Relaxed surfaces of K2H3CO4F (P21/m)

Miller indices refer to the conventional cell with roughly a = 5.4 Å, b = 7.2 Å, c = 7.5 Å, beta = 105.1°. A slab's termination, or an adsorbate's site, needn't be the most stable one. Unless it was free, the lattice is the bulk crystal's, which may come from another functional.

A (10-2) slab (8 C, 8 F, 24 H, 16 K and 32 O atoms), relaxed in r2SCAN+rVV10:
88
Lattice="7.0464 0 0 0 11.3286 0 0 0 29.7882" pbc="T T F"
H 1.762 3.943 7.75
H 5.285 3.848 8.141
O 1.762 4.324 8.636
O 5.285 0.387 8.91
O 1.762 2.107 8.989
O 5.285 4.122 9.061
C 1.762 3.23 9.511
K 3.579 9.632 9.52
K 6.991 9.632 9.52
H 5.285 3.256 9.561
F 1.762 7.831 9.731
F 5.285 7.769 9.913
H 1.762 0.832 10.032
C 5.285 0.783 10.086
K 0.005 5.852 10.337
K 3.518 5.852 10.337
O 5.285 1.961 10.538
O 1.762 11.308 10.546
O 1.762 3.57 10.717
O 5.285 11.104 11.033
H 1.762 8.225 11.131
H 1.762 0.222 11.495
H 5.285 8.181 11.504
H 5.285 0.175 11.958
O 1.762 8.573 12.093
O 5.285 4.828 12.196
O 1.762 6.356 12.399
O 5.285 8.443 12.454
K 3.548 2.559 12.56
K 7.022 2.559 12.56
C 1.762 7.495 12.931
H 5.285 7.593 12.958
F 1.762 0.67 13.124
F 5.285 0.654 13.364
H 1.762 4.984 13.39
C 5.285 5.096 13.422
K 0.017 10.041 13.808
K 3.507 10.041 13.808
O 1.762 4.118 13.864
O 5.285 6.232 13.961
O 1.762 7.77 14.155
O 5.285 4.012 14.251
H 1.762 1.136 14.583
H 1.762 4.337 14.817
H 5.285 1.131 14.971
H 5.285 4.332 15.205
O 1.762 1.456 15.537
O 5.285 9.027 15.633
O 1.762 10.565 15.827
O 5.285 1.35 15.924
K 3.54 6.756 15.98
K 7.03 6.756 15.98
C 1.762 0.372 16.366
H 5.285 0.484 16.398
F 1.762 4.814 16.424
F 5.285 4.798 16.664
H 1.762 9.204 16.831
C 5.285 9.302 16.857
K 0.024 2.909 17.228
K 3.499 2.909 17.228
O 1.762 8.354 17.334
O 5.285 10.441 17.389
O 1.762 0.64 17.592
O 5.285 8.224 17.695
H 1.762 5.293 17.83
H 5.285 5.246 18.293
H 1.762 8.616 18.284
H 5.285 8.572 18.657
O 1.762 5.692 18.756
O 5.285 1.898 19.071
O 1.762 3.507 19.25
O 5.285 5.489 19.242
K 3.529 10.944 19.451
K 7.041 10.944 19.451
C 1.762 4.685 19.702
H 5.285 4.636 19.756
F 1.762 9.028 19.875
F 5.285 8.966 20.058
H 1.762 2.212 20.228
C 5.285 2.238 20.277
K 0.055 7.165 20.269
K 3.468 7.165 20.269
O 1.762 1.346 20.727
O 5.285 3.361 20.799
O 1.762 5.081 20.878
O 5.285 1.144 21.152
H 1.762 1.62 21.647
H 5.285 1.525 22.038

A (101) slab (6 C, 6 F, 18 H, 12 K and 24 O atoms), relaxed in r2SCAN+rVV10:
66
Lattice="7.0464 0 0 0 10.2678 0 0 0 27.8933" pbc="T T F"
H 5.285 8.518 7.828
O 5.285 3.605 7.942
H 5.285 2.633 8.166
F 5.285 1.083 8.631
O 5.285 8.83 8.738
H 5.285 9.837 8.663
O 5.285 5.578 8.953
C 5.285 4.333 9.067
K 3.565 7.129 10.095
K 7.005 7.129 10.095
O 5.285 3.701 10.177
O 1.762 5.15 10.307
K 3.589 1.679 10.419
K 6.98 1.679 10.419
C 1.762 4.522 11.383
O 1.762 0.05 11.609
O 1.762 3.277 11.564
H 5.285 4.538 11.555
O 5.285 10.08 11.667
H 5.285 9.088 11.827
H 1.762 9.353 11.78
F 5.285 7.582 12.012
F 1.762 7.716 12.004
H 5.285 5.903 12.349
H 1.762 6.219 12.333
H 1.762 0.469 12.506
O 5.285 4.936 12.474
O 1.762 5.244 12.56
O 5.285 1.721 12.77
C 5.285 0.47 12.861
K 0.026 3.443 13.86
K 3.497 3.443 13.86
O 5.285 10.042 13.909
O 1.762 1.315 13.985
K 3.55 7.914 14.034
K 7.02 7.914 14.034
C 1.762 0.62 15.033
O 1.762 9.636 15.123
O 5.285 6.113 15.334
H 5.285 0.62 15.387
O 1.762 6.421 15.419
H 1.762 5.455 15.545
H 5.285 5.138 15.56
F 5.285 3.641 15.889
F 1.762 3.775 15.881
H 5.285 2.004 16.114
H 1.762 2.27 16.066
O 1.762 1.277 16.227
O 5.285 1.039 16.284
H 1.762 6.819 16.339
O 5.285 8.08 16.329
C 5.285 6.835 16.511
K 0.066 9.678 17.474
K 3.457 9.678 17.474
O 5.285 6.207 17.587
O 1.762 7.657 17.717
K 0.041 4.228 17.798
K 3.482 4.228 17.798
C 1.762 7.024 18.827
O 1.762 5.78 18.94
H 1.762 1.521 19.231
O 1.762 2.528 19.156
F 1.762 0.006 19.262
H 1.762 8.724 19.728
O 1.762 7.753 19.951
H 1.762 2.839 20.065

A (12-3) slab (12 C, 12 F, 36 H, 24 K and 48 O atoms), relaxed in r2SCAN+rVV10:
132
Lattice="10.5838 0 0 -1.2139 12.8395 0 0 0 29.4736" pbc="T T F"
H 3.786 2.453 7.496
O 3.579 3.148 8.131
H 2.959 9.283 8.172
F 5.726 5.764 8.712
K 3.122 5.861 8.712
O 3.237 8.677 8.863
O 2.641 1.311 9.028
C 2.826 2.534 9.144
K 8.16 6.114 9.238
O 0.48 6.416 9.2
H 2.422 8.56 9.427
H 4.661 0.822 9.652
H 5.65 6.676 9.765
O 2.474 3.328 10.041
C 0.4 7.228 10.153
H 1.585 0.753 10.343
O 5.366 1.012 10.286
K 5.487 3.774 10.439
O 1.144 8.216 10.397
O 5.695 7.333 10.57
K 5.034 10.082 10.631
F 8.076 4.047 10.704
F 7.716 10.202 10.867
K 0.08 4.238 10.979
O -0.627 6.997 11.018
O 1.092 0.363 11.096
H 5.001 0.599 11.114
O 4.058 5.949 11.215
K -0.307 10.561 11.16
O 2.606 10.91 11.403
H 0.551 1.07 11.495
C 4.731 6.988 11.464
H 7.431 11.303 11.669
H -0.576 7.652 11.799
H 7.914 5.045 12.001
H 2.753 5.445 12.185
C 2.414 11.764 12.293
O 7.243 12.114 12.303
O 4.214 0.031 12.445
K 7.83 2.004 12.426
O 4.598 7.755 12.446
F -0.085 2.258 12.589
K 2.647 2.339 12.749
O 1.973 5.08 12.666
K 7.309 8.411 12.744
O 7.845 5.665 12.763
F -0.562 8.541 12.932
K 2.104 8.7 13.01
O 5.398 3.054 13.09
O 5.811 10.62 13.161
O 1.452 11.441 13.212
H 7.133 5.3 13.342
C 6.344 11.758 13.254
H 1.909 5.612 13.486
H -0.142 3.194 13.794
H 1.282 12.245 13.792
H -0.884 9.777 14.045
C 5.241 3.791 14.095
O 6.132 12.617 14.147
H 4.658 10.039 14.246
K 10.154 0.291 14.389
O 5.932 4.78 14.44
O -0.173 3.826 14.577
K 9.678 6.516 14.576
O 9.398 10.495 14.633
F 2.194 0.578 14.707
F 1.821 6.698 14.767
O 3.987 9.621 14.841
K 4.921 0.761 14.898
O 4.188 3.451 14.897
O 8.667 2.496 15.034
K 4.445 6.985 15.085
H 8.727 10.077 15.228
O 7.253 7.499 15.327
C 9.358 3.485 15.379
H 3.685 10.34 15.429
H 4.157 4.083 15.68
H 1.519 7.871 15.682
H 2.106 1.664 15.988
H 7.466 1.977 16.132
C 7.041 8.358 16.22
O 1.349 8.675 16.262
O 7.574 9.496 16.313
O 9.201 4.223 16.384
K 0.698 11.416 16.464
F 3.363 11.575 16.542
O 6.754 1.611 16.71
K 1.368 4.937 16.725
K 6.076 11.705 16.729
O 2.042 2.197 16.808
F 4.1 5.018 16.885
K 6.769 5.273 17.048
O -0.198 7.245 17.028
O 8.787 12.361 17.028
O 6.142 8.002 17.171
C 0.387 8.352 17.18
H 1.262 1.832 17.289
H 6.685 2.231 17.473
H 3.377 12.464 17.675
H 5.954 8.813 17.804
C 9.868 0.288 18.01
H 3.464 6.207 17.979
O 0.195 9.206 18.07
O -0.043 1.327 18.259
K 3.108 9.555 18.314
H 9.598 6.677 18.359
O 2.923 6.914 18.377
O 4.642 0.28 18.456
K 3.935 3.038 18.494
F 5.669 9.914 18.607
F 6.523 3.23 18.77
K 8.351 10.034 18.843
O 7.69 12.783 18.904
K 9.112 3.502 19.034
H 2.43 6.524 19.13
O 1.657 11.9 19.077
O 9.233 6.265 19.188
C 3.615 0.049 19.321
O 1.541 3.948 19.432
H 8.949 0.6 19.709
H 9.938 6.455 19.821
H 0.379 11.556 20.047
K 6.439 1.162 20.236
O 3.535 0.86 20.274
C 1.189 4.742 20.33
O 1.374 5.965 20.446
O -0.436 11.439 20.61
K 0.893 1.416 20.761
F 8.873 1.512 20.762
O 0.436 4.129 21.342
H -0.158 10.833 21.302
H 0.229 4.824 21.978

A (100) slab (4 C, 4 F, 12 H, 8 K and 16 O atoms), relaxed in r2SCAN+rVV10:
44
Lattice="7.0464 0 0 0 7.3979 0 0 0 28.9849" pbc="T T F"
H 5.285 0.954 7.77
O 5.285 1.056 8.724
H 5.285 2.016 8.906
O 5.285 5.46 9.89
O 5.285 3.255 10.189
C 5.285 4.522 10.706
K 3.569 7.331 10.698
K 7.001 7.331 10.698
H 5.285 2.592 10.941
O 1.762 5.742 11.813
F 1.762 1.417 11.881
F 5.285 1.414 11.933
O 5.285 4.597 11.968
H 1.762 0.383 12.927
H 5.285 5.982 13.015
H 5.285 0.152 13.134
C 1.762 5.823 13.066
K 0.021 2.898 13.283
K 3.502 2.898 13.283
O 1.762 7.061 13.647
O 5.285 6.727 13.658
O 1.762 4.871 13.887
O 5.285 4.104 15.098
O 5.285 1.914 15.338
O 1.762 2.247 15.327
K 3.544 6.077 15.702
K 7.025 6.077 15.702
H 1.762 1.425 15.851
C 5.285 3.151 15.919
H 1.762 2.992 15.97
H 5.285 1.194 16.058
O 1.762 4.377 17.017
F 1.762 0.162 17.052
F 5.285 0.16 17.104
O 5.285 3.232 17.172
H 1.762 6.383 18.044
K 0.045 1.644 18.287
K 3.478 1.644 18.287
C 1.762 4.453 18.279
O 1.762 5.72 18.796
O 1.762 3.514 19.095
H 1.762 6.959 20.079
O 1.762 0.52 20.261
H 1.762 0.623 21.215
